Relaxed structures from a DFT study of Sb on Si's site at the Frank partial of interstitial type in Si (Fd-3m)

They can include metastable forms and reference structures, such as a clean host or a free molecule. Learned potentials proposed many of the starting structures, and made any amorphous part.

The defect in the dipole's cell (SbSi623, charge +1), relaxed in r2SCAN:
624
Lattice="20.0514 -20.3168 -0.0005 20.2121 20.3168 -0.0013 0 0 15.3992" pbc="T T T"
Si 25.354 -12.397 0.019
Si 18.643 -9.759 0.018
Si 14.113 -9.165 0.003
Si 20.892 -9.012 0.038
Si 14.129 -6.773 0.042
Si 25.556 6.793 0.041
Si 18.797 9.019 0.038
Si 25.576 9.184 0.002
Si 21.045 9.771 0.017
Si 14.343 12.393 0.015
Si 25.366 -10.054 0.056
Si 27.651 -9.529 0.101
Si 27.644 -7.146 0.109
Si 20.913 -6.661 0.077
Si 29.923 -6.622 0.109
Si 23.192 -5.973 0.095
Si 16.363 -5.9 0.067
Si 23.215 -3.595 0.13
Si 16.375 -3.52 0.117
Si 25.493 -2.872 0.136
Si 11.796 -2.813 0.12
Si 18.652 -2.738 0.127
Si 21.029 2.752 0.128
Si 27.883 2.865 0.109
Si 23.305 3.536 0.116
Si 16.447 3.603 0.139
Si 23.323 5.916 0.066
Si 16.492 5.978 0.099
Si 9.775 6.559 0.131
Si 18.77 6.669 0.078
Si 12.039 7.137 0.118
Si 12.04 9.518 0.1
Si 14.323 10.05 0.056
Si 18.703 -0.366 0.192
Si 20.977 0.38 0.191
Si 14.162 2.893 0.167
Si 9.756 4.162 0.176
Si 25.506 -0.448 0.279
Si 14.171 0.472 0.279
Si 11.911 -0.296 0.424
Si 27.755 0.364 0.387
Si 8.302 -1.339 1.473
Si 31.415 1.37 1.467
Si 6.014 -1.136 1.597
Si 33.699 1.151 1.594
Si 19.752 -19.147 1.749
Si 35.851 -1.945 1.739
Si 33.743 -1.111 1.654
Si 5.955 1.125 1.655
Si 3.846 1.956 1.738
Si 37.818 1.981 1.731
Si 22.092 18.349 1.731
Si 19.945 19.159 1.748
Si 17.561 -15.995 1.836
Si 6.386 -4.768 1.84
Si 8.503 -3.635 1.84
Si 31.188 3.662 1.838
Si 33.309 4.787 1.839
Si 22.134 16.008 1.834
Si 24.118 -16.061 1.869
Si 19.756 -15.204 1.854
Si 26.44 -13.253 1.944
Si 13.079 -13.204 1.867
Si 19.75 -12.874 1.897
Si 15.263 -12.23 1.888
Si 21.984 -12.149 1.919
Si 15.269 -9.873 1.925
Si 10.806 -9.574 1.891
Si 17.497 -9.018 1.946
Si 10.853 -7.195 1.888
Si 33.344 -4.745 1.894
Si 35.636 -4.246 1.867
Si 6.361 4.738 1.897
Si 28.836 7.216 1.887
Si 22.192 9.032 1.946
Si 28.884 9.595 1.891
Si 24.42 9.891 1.924
Si 17.709 12.152 1.917
Si 24.43 12.247 1.886
Si 19.942 12.883 1.896
Si 13.263 13.248 1.942
Si 26.613 13.224 1.866
Si 19.941 15.214 1.853
Si 28.738 -10.443 2.03
Si 22 -9.815 1.961
Si 24.275 -9.195 1.985
Si 31.014 -7.506 2.039
Si 24.284 -6.833 2.02
Si 17.513 -6.657 1.988
Si 26.568 -6.235 2.046
Si 12.974 -6.032 1.971
Si 19.774 -5.882 2.007
Si 12.963 -3.595 2.035
Si 19.802 -3.518 2.049
Si 15.223 -2.737 2.05
Si 24.459 2.758 2.05
Si 19.877 3.53 2.049
Si 26.716 3.623 2.034
Si 19.912 5.894 2.007
Si 26.713 6.058 1.971
Si 13.106 6.205 2.046
Si 22.173 6.671 1.987
Si 15.386 6.824 2.021
Si 8.692 7.494 2.041
Si 15.411 9.187 1.984
Si 17.685 9.817 1.96
Si 10.955 10.432 2.03
Si 26.456 -3.838 2.079
Sb 28.93 -3.106 2.107
Si 22.088 -2.784 2.067
Si 22.114 -0.408 2.125
Si 17.565 0.422 2.124
Si 17.59 2.798 2.067
Si 10.79 3.155 2.135
Si 13.068 3.798 2.082
Si 15.299 -0.342 2.177
Si 24.377 0.363 2.178
Si 28.807 -0.463 2.441
Si 10.876 0.718 2.423
Si 8.827 -0.07 3.335
Si 30.898 0.133 3.352
Si 5.038 -1.927 3.544
Si 34.663 1.945 3.546
Si 32.533 -1.577 3.571
Si 2.884 -1.158 3.646
Si 36.816 1.172 3.646
Si 7.155 1.595 3.575
Si 20.763 -18.342 3.679
Si 36.85 -1.142 3.662
Si 2.848 1.155 3.663
Si 18.935 18.354 3.678
Si 20.832 -16.001 3.774
Si 23.048 -15.263 3.797
Si 16.468 -15.227 3.767
Si 16.429 -12.905 3.809
Si 23.076 -12.95 3.841
Si 18.641 -12.099 3.826
Si 11.952 -10.231 3.817
Si 9.705 -6.541 3.803
Si 5.184 -4.216 3.756
Si 9.726 -4.151 3.787
Si 32.296 -3.87 3.83
Si 7.444 3.881 3.819
Si 29.967 4.174 3.791
Si 34.511 4.234 3.755
Si 29.984 6.564 3.803
Si 32.121 7.722 3.796
Si 27.737 10.251 3.816
Si 21.052 12.111 3.825
Si 27.783 12.615 3.795
Si 23.263 12.92 3.807
Si 16.62 12.956 3.84
Si 23.228 15.242 3.765
Si 16.652 15.27 3.796
Si 18.866 16.012 3.773
Si 25.356 -12.395 3.87
Si 25.368 -10.052 3.909
Si 18.643 -9.759 3.868
Si 14.113 -9.165 3.854
Si 20.892 -9.012 3.889
Si 14.129 -6.773 3.892
Si 20.912 -6.661 3.929
Si 16.363 -5.899 3.917
Si 23.323 5.916 3.917
Si 16.492 5.978 3.949
Si 18.77 6.669 3.928
Si 25.556 6.794 3.893
Si 18.797 9.019 3.888
Si 25.576 9.185 3.853
Si 21.045 9.771 3.867
Si 14.323 10.051 3.908
Si 14.343 12.394 3.871
Si 27.654 -9.525 3.951
Si 27.647 -7.141 3.975
Si 29.923 -6.602 3.992
Si 23.191 -5.974 3.952
Si 23.214 -3.596 3.998
Si 16.375 -3.52 3.968
Si 25.493 -2.876 4.045
Si 11.796 -2.813 3.969
Si 18.652 -2.738 3.979
Si 18.703 -0.366 4.042
Si 20.977 0.38 4.043
Si 21.029 2.752 3.978
Si 14.162 2.893 4.016
Si 27.88 2.866 3.981
Si 23.306 3.536 3.969
Si 16.447 3.603 3.989
Si 9.756 4.163 4.026
Si 9.775 6.56 3.981
Si 12.04 7.138 3.968
Si 12.04 9.518 3.953
Si 25.498 -0.45 4.135
Si 14.171 0.472 4.129
Si 30.021 -4.226 4.172
Si 11.911 -0.296 4.274
Si 27.736 0.364 4.329
Si 8.302 -1.339 5.322
Si 31.41 1.378 5.343
Si 6.015 -1.136 5.447
Si 33.736 -1.11 5.504
Si 5.955 1.125 5.505
Si 33.694 1.152 5.451
Si 19.752 -19.147 5.599
Si 35.847 -1.944 5.586
Si 3.846 1.956 5.588
Si 37.818 1.982 5.582
Si 22.092 18.349 5.581
Si 19.946 19.159 5.598
Si 24.118 -16.061 5.719
Si 17.562 -15.994 5.686
Si 19.757 -15.203 5.704
Si 13.08 -13.202 5.718
Si 19.752 -12.872 5.747
Si 15.264 -12.229 5.738
Si 10.806 -9.573 5.742
Si 10.853 -7.195 5.737
Si 6.387 -4.768 5.69
Si 35.647 -4.245 5.723
Si 8.504 -3.635 5.689
Si 31.192 3.67 5.696
Si 6.361 4.739 5.747
Si 33.312 4.791 5.691
Si 28.836 7.217 5.739
Si 28.884 9.595 5.741
Si 24.43 12.247 5.736
Si 19.942 12.883 5.746
Si 26.613 13.224 5.715
Si 19.941 15.214 5.702
Si 22.134 16.008 5.684
Si 26.44 -13.253 5.794
Si 21.987 -12.145 5.769
Si 15.269 -9.873 5.776
Si 22.006 -9.81 5.811
Si 24.281 -9.184 5.836
Si 17.497 -9.018 5.797
Si 17.512 -6.657 5.838
Si 12.974 -6.032 5.821
Si 33.357 -4.736 5.761
Si 26.711 6.062 5.825
Si 22.173 6.671 5.838
Si 22.192 9.032 5.795
Si 15.411 9.187 5.835
Si 17.685 9.817 5.81
Si 24.42 9.891 5.775
Si 17.709 12.152 5.768
Si 13.258 13.255 5.794
Si 28.739 -10.442 5.881
Si 31.01 -7.512 5.904
Si 24.3 -6.821 5.872
Si 26.581 -6.205 5.902
Si 19.774 -5.882 5.858
Si 26.618 -3.798 5.937
Si 12.963 -3.595 5.885
Si 19.799 -3.519 5.902
Si 22.082 -2.785 5.926
Si 15.222 -2.737 5.9
Si 17.59 2.798 5.917
Si 24.459 2.755 5.902
Si 19.877 3.53 5.899
Si 26.714 3.629 5.898
Si 13.068 3.798 5.932
Si 19.912 5.894 5.856
Si 13.107 6.204 5.897
Si 15.386 6.824 5.871
Si 8.692 7.495 5.891
Si 10.957 10.429 5.885
Si 28.892 -3.138 6.023
Si 22.112 -0.408 5.978
Si 15.299 -0.342 6.026
Si 17.564 0.422 5.974
Si 24.376 0.358 6.036
Si 10.79 3.155 5.985
Si 28.82 -0.692 6.285
Si 10.876 0.718 6.273
Si 8.827 -0.07 7.185
Si 30.87 0.092 7.19
Si 5.038 -1.927 7.394
Si 32.537 -1.581 7.424
Si 7.155 1.595 7.425
Si 34.664 1.944 7.399
Si 20.763 -18.342 7.529
Si 2.884 -1.158 7.496
Si 36.847 -1.141 7.51
Si 2.848 1.155 7.512
Si 36.816 1.172 7.497
Si 18.933 18.354 7.526
Si 20.832 -16 7.624
Si 23.048 -15.262 7.646
Si 16.469 -15.226 7.617
Si 5.184 -4.216 7.605
Si 9.726 -4.151 7.637
Si 29.964 4.174 7.642
Si 34.513 4.233 7.607
Si 32.121 7.722 7.646
Si 27.783 12.615 7.645
Si 23.229 15.242 7.614
Si 16.658 15.27 7.65
Si 18.871 16.012 7.625
Si 16.43 -12.905 7.659
Si 23.077 -12.949 7.691
Si 25.356 -12.393 7.72
Si 18.642 -12.099 7.676
Si 11.952 -10.231 7.668
Si 18.645 -9.758 7.718
Si 14.113 -9.165 7.704
Si 20.894 -9.01 7.739
Si 14.129 -6.773 7.742
Si 9.705 -6.541 7.653
Si 32.253 -3.868 7.668
Si 7.444 3.88 7.669
Si 29.984 6.564 7.654
Si 25.554 6.796 7.746
Si 18.798 9.019 7.737
Si 25.576 9.186 7.704
Si 21.045 9.771 7.717
Si 27.737 10.251 7.667
Si 21.053 12.111 7.674
Si 14.342 12.396 7.72
Si 23.264 12.921 7.657
Si 16.62 12.957 7.69
Si 25.37 -10.05 7.758
Si 27.655 -9.522 7.802
Si 27.652 -7.14 7.82
Si 20.916 -6.659 7.779
Si 29.916 -6.56 7.832
Si 23.195 -5.971 7.8
Si 16.363 -5.9 7.767
Si 23.237 -3.595 7.84
Si 16.374 -3.52 7.818
Si 11.796 -2.813 7.819
Si 18.65 -2.738 7.83
Si 21.029 2.752 7.829
Si 27.893 2.836 7.822
Si 23.305 3.535 7.82
Si 16.447 3.603 7.839
Si 23.323 5.916 7.767
Si 16.492 5.978 7.798
Si 9.775 6.559 7.831
Si 18.77 6.668 7.778
Si 12.04 7.136 7.819
Si 12.041 9.516 7.805
Si 14.323 10.052 7.757
Si 29.942 -4.162 7.89
Si 25.523 -2.881 7.869
Si 18.702 -0.366 7.893
Si 20.976 0.38 7.895
Si 14.162 2.892 7.866
Si 9.756 4.163 7.875
Si 25.516 -0.46 7.982
Si 14.171 0.471 7.978
Si 11.911 -0.297 8.124
Si 27.774 0.315 8.134
Si 8.301 -1.339 9.172
Si 31.394 1.359 9.179
Si 6.014 -1.136 9.297
Si 33.681 1.15 9.297
Si 19.752 -19.146 9.449
Si 35.85 -1.945 9.436
Si 33.742 -1.112 9.352
Si 5.955 1.125 9.355
Si 3.846 1.956 9.438
Si 37.819 1.982 9.432
Si 22.092 18.349 9.43
Si 19.945 19.16 9.447
Si 17.563 -15.994 9.536
Si 6.386 -4.767 9.54
Si 8.503 -3.635 9.539
Si 31.189 3.655 9.541
Si 33.308 4.785 9.54
Si 22.138 16.008 9.534
Si 24.118 -16.061 9.568
Si 19.757 -15.202 9.554
Si 26.44 -13.252 9.643
Si 13.079 -13.206 9.568
Si 19.753 -12.872 9.597
Si 15.262 -12.231 9.588
Si 21.987 -12.144 9.619
Si 15.269 -9.874 9.625
Si 10.806 -9.574 9.592
Si 17.498 -9.018 9.646
Si 10.853 -7.195 9.588
Si 33.338 -4.733 9.592
Si 35.633 -4.245 9.565
Si 6.361 4.739 9.597
Si 28.835 7.216 9.588
Si 22.192 9.033 9.645
Si 28.884 9.594 9.591
Si 24.418 9.893 9.624
Si 17.71 12.151 9.616
Si 24.43 12.249 9.586
Si 19.943 12.883 9.595
Si 26.613 13.224 9.565
Si 13.255 13.258 9.641
Si 19.947 15.214 9.551
Si 28.739 -10.443 9.729
Si 22.007 -9.809 9.66
Si 24.282 -9.183 9.684
Si 31.004 -7.498 9.737
Si 24.303 -6.819 9.72
Si 17.513 -6.657 9.688
Si 26.583 -6.201 9.745
Si 12.973 -6.032 9.67
Si 19.775 -5.882 9.706
Si 12.962 -3.595 9.735
Si 19.806 -3.519 9.748
Si 15.22 -2.737 9.749
Si 24.463 2.752 9.749
Si 19.876 3.531 9.749
Si 26.722 3.615 9.736
Si 19.911 5.894 9.706
Si 26.714 6.053 9.671
Si 13.107 6.201 9.745
Si 22.172 6.671 9.687
Si 15.386 6.823 9.72
Si 8.692 7.494 9.74
Si 15.411 9.186 9.683
Si 17.685 9.816 9.659
Si 10.954 10.439 9.729
Si 26.621 -3.793 9.781
Si 28.898 -3.143 9.831
Si 22.093 -2.786 9.767
Si 22.119 -0.41 9.825
Si 17.563 0.422 9.824
Si 17.59 2.798 9.767
Si 10.79 3.155 9.835
Si 13.068 3.796 9.782
Si 15.298 -0.342 9.876
Si 24.385 0.356 9.878
Si 28.818 -0.703 10.128
Si 10.876 0.717 10.123
Si 8.826 -0.07 11.035
Si 30.868 0.084 11.038
Si 5.038 -1.927 11.244
Si 34.658 1.942 11.243
Si 32.54 -1.582 11.272
Si 2.884 -1.158 11.346
Si 36.813 1.172 11.345
Si 7.154 1.595 11.274
Si 20.764 -18.342 11.378
Si 36.85 -1.141 11.359
Si 2.849 1.155 11.362
Si 18.936 18.354 11.376
Si 20.832 -16 11.474
Si 23.048 -15.263 11.496
Si 16.468 -15.227 11.467
Si 16.429 -12.906 11.508
Si 23.076 -12.949 11.54
Si 18.642 -12.099 11.526
Si 11.952 -10.232 11.517
Si 9.705 -6.54 11.502
Si 5.184 -4.216 11.456
Si 9.726 -4.15 11.487
Si 32.255 -3.869 11.51
Si 7.444 3.88 11.518
Si 29.965 4.17 11.488
Si 34.511 4.231 11.455
Si 29.985 6.561 11.502
Si 32.12 7.721 11.495
Si 27.737 10.252 11.516
Si 21.052 12.111 11.524
Si 27.783 12.615 11.495
Si 23.264 12.921 11.507
Si 16.621 12.956 11.537
Si 23.229 15.242 11.465
Si 16.66 15.269 11.487
Si 18.872 16.012 11.469
Si 25.356 -12.394 11.569
Si 25.369 -10.05 11.606
Si 18.645 -9.759 11.567
Si 27.654 -9.523 11.65
Si 14.113 -9.165 11.553
Si 20.893 -9.01 11.588
Si 14.129 -6.773 11.592
Si 20.916 -6.66 11.627
Si 23.195 -5.971 11.647
Si 16.363 -5.9 11.616
Si 23.323 5.915 11.615
Si 16.492 5.978 11.649
Si 18.77 6.669 11.628
Si 25.555 6.795 11.589
Si 18.797 9.019 11.588
Si 25.576 9.185 11.551
Si 12.041 9.514 11.645
Si 21.045 9.771 11.567
Si 14.323 10.051 11.605
Si 14.343 12.394 11.563
Si 27.652 -7.141 11.663
Si 29.916 -6.562 11.672
Si 29.942 -4.163 11.701
Si 23.236 -3.595 11.687
Si 16.374 -3.52 11.666
Si 25.522 -2.881 11.712
Si 11.796 -2.813 11.669
Si 18.65 -2.738 11.675
Si 18.703 -0.366 11.741
Si 20.978 0.38 11.74
Si 21.029 2.752 11.677
Si 27.893 2.835 11.669
Si 14.162 2.892 11.716
Si 23.306 3.535 11.665
Si 16.447 3.603 11.689
Si 9.756 4.162 11.725
Si 9.775 6.559 11.68
Si 12.04 7.134 11.666
Si 25.516 -0.459 11.83
Si 14.17 0.471 11.829
Si 11.911 -0.297 11.974
Si 27.776 0.315 11.974
Si 8.301 -1.34 13.022
Si 31.396 1.356 13.024
Si 6.014 -1.136 13.146
Si 33.683 1.149 13.146
Si 33.745 -1.113 13.199
Si 5.955 1.125 13.205
Si 19.753 -19.147 13.298
Si 35.853 -1.945 13.284
Si 3.846 1.956 13.288
Si 37.819 1.981 13.279
Si 22.092 18.349 13.281
Si 19.945 19.159 13.297
Si 24.118 -16.061 13.418
Si 17.562 -15.995 13.385
Si 19.756 -15.203 13.403
Si 13.079 -13.206 13.417
Si 19.752 -12.872 13.447
Si 15.262 -12.231 13.437
Si 10.806 -9.573 13.441
Si 10.853 -7.195 13.437
Si 6.386 -4.767 13.39
Si 33.363 -4.741 13.419
Si 35.651 -4.247 13.407
Si 8.503 -3.635 13.389
Si 31.19 3.653 13.388
Si 6.361 4.738 13.447
Si 33.308 4.784 13.389
Si 28.836 7.217 13.435
Si 28.884 9.595 13.439
Si 24.43 12.247 13.436
Si 19.942 12.883 13.445
Si 26.613 13.224 13.415
Si 19.941 15.214 13.402
Si 22.134 16.008 13.384
Si 26.44 -13.253 13.493
Si 21.986 -12.145 13.468
Si 15.269 -9.874 13.475
Si 22.005 -9.81 13.509
Si 24.281 -9.185 13.533
Si 17.497 -9.019 13.495
Si 17.512 -6.658 13.537
Si 12.974 -6.032 13.52
Si 26.712 6.06 13.516
Si 22.173 6.671 13.536
Si 22.192 9.032 13.495
Si 15.411 9.187 13.532
Si 17.685 9.817 13.509
Si 24.419 9.891 13.474
Si 17.709 12.152 13.466
Si 13.261 13.251 13.488
Si 28.738 -10.444 13.577
Si 31.012 -7.518 13.564
Si 24.299 -6.821 13.568
Si 26.581 -6.206 13.589
Si 19.773 -5.883 13.555
Si 26.616 -3.799 13.624
Si 12.963 -3.595 13.584
Si 19.799 -3.519 13.595
Si 28.892 -3.138 13.636
Si 22.082 -2.785 13.608
Si 15.222 -2.737 13.599
Si 17.59 2.798 13.617
Si 24.46 2.756 13.597
Si 19.877 3.53 13.598
Si 26.715 3.627 13.574
Si 13.068 3.798 13.632
Si 19.912 5.894 13.556
Si 13.107 6.204 13.595
Si 15.386 6.824 13.57
Si 8.692 7.493 13.59
Si 10.957 10.425 13.572
Si 22.115 -0.409 13.673
Si 15.299 -0.342 13.726
Si 17.564 0.422 13.673
Si 24.38 0.359 13.721
Si 10.79 3.155 13.685
Si 28.825 -0.694 13.975
Si 10.876 0.717 13.973
Si 8.827 -0.07 14.885
Si 30.874 0.085 14.889
Si 5.038 -1.927 15.094
Si 32.546 -1.58 15.121
Si 7.155 1.595 15.124
Si 34.665 1.943 15.088
Si 20.762 -18.343 15.228
Si 2.884 -1.158 15.196
Si 36.849 -1.143 15.21
Si 2.848 1.155 15.212
Si 36.817 1.171 15.193
Si 18.934 18.354 15.227
Si 20.831 -16.001 15.323
Si 23.048 -15.264 15.346
Si 16.468 -15.227 15.316
Si 5.183 -4.216 15.306
Si 9.726 -4.151 15.337
Si 32.311 -3.875 15.342
Si 29.967 4.177 15.334
Si 34.511 4.232 15.304
Si 32.121 7.722 15.344
Si 27.783 12.615 15.345
Si 23.228 15.242 15.315
Si 16.652 15.27 15.343
Si 18.866 16.012 15.323
Si 23.075 -12.951 15.39
Si 16.428 -12.906 15.358
Si 18.641 -12.1 15.375
Si 11.952 -10.231 15.367
Si 9.705 -6.541 15.352
Si 30.023 -4.252 15.39
Si 7.444 3.88 15.368
Si 29.984 6.566 15.35
Si 27.737 10.251 15.366
Si 21.052 12.111 15.374
Si 23.263 12.92 15.357
Si 16.621 12.956 15.388
